Relaxed structures: Fm-3m SrS(100) on I41/amd ScPO4(110)

6 cells of SrS(100) on 4 of ScPO4(110), with [001] along [001]; the film is strained by +2.7% and −3.8% in the plane and +0.4% along its normal. The learned potential PET-MAD placed the film on the substrate, for up to three pairs of terminations. DFT then relaxed up to 6 Å on each side of the interface, with the rest of the substrate held and the rest of the film rigid, and the same atoms of each slab alone.

The interface (128 O, 32 P, 36 S, 32 Sc and 36 Sr atoms), relaxed in r2SCAN+rVV10:
264
Lattice="3.0715 4.9168 0 -15.7417 9.8337 0 0 0 50.4" pbc="T T F"
O -1.218 1.14 7.317
O -1.169 3.771 7.309
O -9.089 6.057 7.317
O -3.618 6.057 7.317
O -9.04 8.688 7.309
O -3.569 8.688 7.309
O -11.489 10.974 7.317
O -11.44 13.605 7.309
P -1.2 2.458 8.101
P -9.071 7.375 8.101
P -3.599 7.375 8.101
P -11.47 12.292 8.101
Sc -5.137 4.914 8.335
Sc 0.334 4.914 8.335
Sc -13.008 9.831 8.335
Sc -7.537 9.831 8.335
O -2.478 2.186 8.988
O 0.07 2.737 9
O -10.349 7.103 8.988
O -4.878 7.103 8.988
O -7.801 7.654 9
O -2.329 7.654 9
O -12.749 12.02 8.988
O -10.2 12.57 9
O -3.646 4.567 9.73
O 1.826 4.567 9.73
O -6.631 5.27 9.722
O -1.16 5.27 9.722
O -11.516 9.484 9.73
O -6.045 9.484 9.73
O -14.502 10.187 9.722
O -9.031 10.187 9.722
Sc -3.936 2.459 10.511
Sc 1.536 2.459 10.511
Sc -11.807 7.376 10.511
Sc -6.335 7.376 10.511
P -0.001 0 10.56
P -7.872 4.917 10.56
P -2.401 4.917 10.56
P -10.271 9.834 10.56
O -0.18 1.271 11.393
O -2.217 3.644 11.388
O -8.051 6.188 11.393
O -2.579 6.188 11.393
O -10.088 8.561 11.388
O -4.617 8.561 11.388
O -10.45 11.104 11.393
O -12.488 13.478 11.388
O -4.946 3.646 12.019
O 0.525 3.646 12.019
O -5.322 6.186 12.017
O 0.149 6.186 12.017
O -12.817 8.563 12.019
O -7.346 8.563 12.019
O -13.193 11.103 12.017
O -7.722 11.103 12.017
Sc -1.2 2.458 12.862
P -5.135 4.917 12.862
P 0.336 4.917 12.862
Sc -9.071 7.375 12.862
Sc -3.599 7.375 12.862
P -13.006 9.834 12.862
P -7.535 9.834 12.862
Sc -11.47 12.292 12.862
O -6.361 4.537 13.701
O -0.89 4.537 13.701
O -3.909 5.297 13.701
O 1.562 5.297 13.701
O -14.232 9.454 13.701
O -8.761 9.454 13.701
O -11.78 10.214 13.701
O -6.309 10.214 13.701
O 0.309 2.078 14.343
O -2.709 2.838 14.343
O -7.561 6.995 14.343
O -2.09 6.995 14.343
O -10.58 7.755 14.343
O -5.109 7.755 14.343
O -9.961 11.912 14.343
O -12.98 12.672 14.343
Sc 0 0 15.182
P -3.935 2.458 15.182
P 1.536 2.458 15.182
Sc -7.871 4.917 15.182
Sc -2.4 4.917 15.182
P -11.806 7.375 15.182
P -6.335 7.375 15.182
Sc -10.271 9.834 15.182
O -4.132 3.727 16.021
O 1.339 3.727 16.021
O -6.139 6.107 16.021
O -0.668 6.107 16.021
O -12.003 8.644 16.021
O -6.532 8.644 16.021
O -14.01 11.023 16.021
O -8.538 11.023 16.021
O -1.004 1.19 16.663
O -1.396 3.727 16.663
O -8.874 6.107 16.663
O -3.403 6.107 16.663
O -9.267 8.644 16.663
O -3.796 8.644 16.663
O -11.274 11.023 16.663
O -11.667 13.561 16.663
P -1.2 2.458 17.502
Sc -5.135 4.917 17.502
Sc 0.336 4.917 17.502
P -9.071 7.375 17.502
P -3.599 7.375 17.502
Sc -13.006 9.834 17.502
Sc -7.535 9.834 17.502
P -11.47 12.292 17.502
O -2.426 2.078 18.341
O 0.026 2.838 18.341
O -10.297 6.995 18.341
O -4.826 6.995 18.341
O -7.844 7.755 18.341
O -2.373 7.755 18.341
O -12.697 11.912 18.341
O -10.244 12.672 18.341
O -3.626 4.537 18.984
O 1.845 4.537 18.984
O -6.645 5.297 18.984
O -1.173 5.297 18.984
O -11.497 9.454 18.984
O -6.026 9.454 18.984
O -14.515 10.214 18.984
O -9.044 10.214 18.984
P 0 0 19.822
Sc -3.935 2.458 19.822
Sc 1.536 2.458 19.822
P -7.871 4.917 19.822
P -2.4 4.917 19.822
Sc -11.806 7.375 19.822
Sc -6.335 7.375 19.822
P -10.271 9.834 19.822
O -2.601 6.201 20.64
O -12.468 13.468 20.641
O -0.189 1.265 20.688
O -2.211 3.653 20.689
O -8.067 6.187 20.656
O -10.075 8.563 20.655
O -4.621 8.56 20.662
O -10.45 11.107 20.662
O -5.006 3.671 21.238
O -13.137 11.081 21.242
O -5.395 6.214 21.317
O -12.747 8.539 21.317
O -7.348 8.562 21.293
O -7.726 11.108 21.294
O 0.532 3.641 21.39
O 0.141 6.192 21.391
P -5.195 4.914 22.107
Sc -9.072 7.378 22.14
Sc -3.654 7.372 22.122
P -12.947 9.837 22.11
P -7.539 9.834 22.13
Sc -11.414 12.295 22.124
Sc -1.198 2.457 22.24
P 0.339 4.917 22.229
O -3.91 5.282 22.872
O -14.228 9.469 22.879
O -6.397 4.526 22.982
O -8.782 9.472 22.957
O -11.743 10.225 22.983
O -6.292 10.196 22.953
O -0.899 4.527 23.075
O 1.576 5.306 23.074
O -2.121 6.981 23.456
O -12.944 12.691 23.459
O -7.611 7 23.613
O -10.528 7.75 23.618
O 0.296 2.186 23.847
O -5.085 7.671 23.773
O -9.982 11.989 23.768
O -2.692 2.726 23.852
Sc -2.557 4.922 24.365
Sc -15.577 9.83 24.379
Sc -4.852 9.796 24.443
P -11.714 7.35 24.542
P -6.428 7.394 24.544
P -1.052 7.44 24.494
Sc -10.23 9.877 24.463
P -14.017 12.233 24.492
O -4.328 3.912 25.065
O -13.805 10.848 25.07
O -6.607 8.742 25.238
O -8.461 10.921 25.237
O -6.405 6.116 25.403
O -11.751 8.627 25.4
O 1.879 3.588 25.466
O -1.22 6.254 25.47
Sr -7.547 9.816 27.523
S -9.09 7.36 27.64
S -4.65 8.328 27.627
S -10.48 11.296 27.561
Sr -6.222 5.84 27.882
Sr -11.98 8.871 27.867
S -14.617 10.471 27.947
Sr -13.058 12.952 27.94
S -3.605 4.229 27.977
Sr -2.087 6.666 27.956
Sr -1.245 2.431 28.101
S 0.294 4.884 28.079
Sr -9.1 7.357 30.741
S -7.569 9.819 30.73
Sr -4.902 8.267 30.825
S -11.774 8.91 30.849
Sr -10.231 11.361 30.821
Sr -3.805 4.159 30.933
S -6.436 5.804 30.862
S -2.297 6.637 30.928
Sr -14.408 10.547 30.923
S -12.836 12.981 30.918
S -1.233 2.431 30.983
Sr 0.299 4.892 30.964
Sr -1.233 2.438 33.899
S -3.857 4.077 33.899
S 0.303 4.896 33.899
Sr -6.481 5.716 33.899
Sr -2.321 6.535 33.899
S -9.104 7.354 33.899
S -4.945 8.174 33.899
Sr -11.728 8.993 33.899
Sr -7.568 9.813 33.899
S -14.351 10.632 33.899
S -10.192 11.452 33.899
Sr -12.816 13.091 33.899
S -1.233 2.438 36.925
Sr -3.857 4.077 36.925
Sr 0.303 4.896 36.925
S -6.481 5.716 36.925
S -2.321 6.535 36.925
Sr -9.104 7.354 36.925
Sr -4.945 8.174 36.925
S -11.728 8.993 36.925
S -7.568 9.813 36.925
Sr -14.351 10.632 36.925
Sr -10.192 11.452 36.925
S -12.816 13.091 36.925
S -3.854 4.082 39.935
S 0.305 4.901 39.935
S -9.101 7.36 39.935
S -4.942 8.179 39.935
S -14.349 10.638 39.935
S -10.189 11.457 39.935
Sr -1.229 2.438 39.951
Sr -6.476 5.716 39.951
Sr -2.317 6.536 39.951
Sr -11.723 8.994 39.951
Sr -7.564 9.813 39.951
Sr -12.811 13.091 39.951
S -1.229 2.439 42.946
Sr -3.853 4.078 42.9
Sr 0.307 4.897 42.9
S -6.476 5.717 42.946
S -2.316 6.537 42.946
Sr -9.1 7.356 42.9
Sr -4.941 8.175 42.9
S -11.723 8.995 42.946
S -7.564 9.815 42.946
Sr -14.347 10.634 42.9
Sr -10.188 11.453 42.9
S -12.811 13.093 42.946

The strained slab of Fm-3m SrS(100) alone (36 S and 36 Sr atoms), relaxed in r2SCAN+rVV10:
72
Lattice="3.0715 4.9168 0 -15.7417 9.8337 0 0 0 28.8" pbc="T T F"
Sr -1.246 2.447 6.913
S -3.87 4.086 6.865
S 0.289 4.906 6.863
Sr -6.493 5.726 6.913
Sr -2.334 6.544 6.913
S -9.118 7.365 6.863
S -4.957 8.184 6.866
Sr -11.742 9.002 6.912
Sr -7.581 9.823 6.912
S -14.365 10.643 6.864
S -10.206 11.462 6.864
Sr -12.83 13.101 6.912
S -1.251 2.449 9.879
Sr -3.873 4.087 9.861
Sr 0.285 4.906 9.862
S -6.498 5.728 9.879
S -2.338 6.547 9.879
Sr -9.121 7.366 9.859
Sr -4.96 8.184 9.862
S -11.745 9.007 9.879
S -7.586 9.825 9.878
Sr -14.365 10.641 9.861
Sr -10.206 11.464 9.86
S -12.831 13.104 9.878
Sr -1.25 2.449 12.89
S -3.874 4.087 12.89
S 0.285 4.907 12.89
Sr -6.498 5.726 12.89
Sr -2.338 6.546 12.89
S -9.121 7.365 12.89
S -4.962 8.185 12.89
Sr -11.745 9.004 12.89
Sr -7.585 9.824 12.89
S -14.368 10.643 12.89
S -10.209 11.463 12.89
Sr -12.833 13.102 12.89
S -1.25 2.449 15.916
Sr -3.874 4.087 15.916
Sr 0.285 4.907 15.916
S -6.498 5.726 15.916
S -2.338 6.546 15.916
Sr -9.121 7.365 15.916
Sr -4.962 8.185 15.916
S -11.745 9.004 15.916
S -7.585 9.824 15.916
Sr -14.368 10.643 15.916
Sr -10.209 11.463 15.916
S -12.833 13.102 15.916
Sr -1.246 2.449 18.942
S -3.871 4.093 18.926
S 0.288 4.912 18.926
Sr -6.493 5.727 18.942
Sr -2.334 6.546 18.942
S -9.119 7.37 18.926
S -4.959 8.19 18.926
Sr -11.74 9.005 18.942
Sr -7.581 9.824 18.942
S -14.366 10.648 18.926
S -10.206 11.468 18.926
Sr -12.828 13.102 18.942
S -1.246 2.45 21.937
Sr -3.87 4.089 21.891
Sr 0.289 4.908 21.891
S -6.493 5.728 21.937
S -2.334 6.548 21.937
Sr -9.117 7.367 21.891
Sr -4.958 8.186 21.891
S -11.74 9.006 21.937
S -7.581 9.825 21.937
Sr -14.364 10.645 21.891
Sr -10.205 11.464 21.891
S -12.828 13.103 21.937
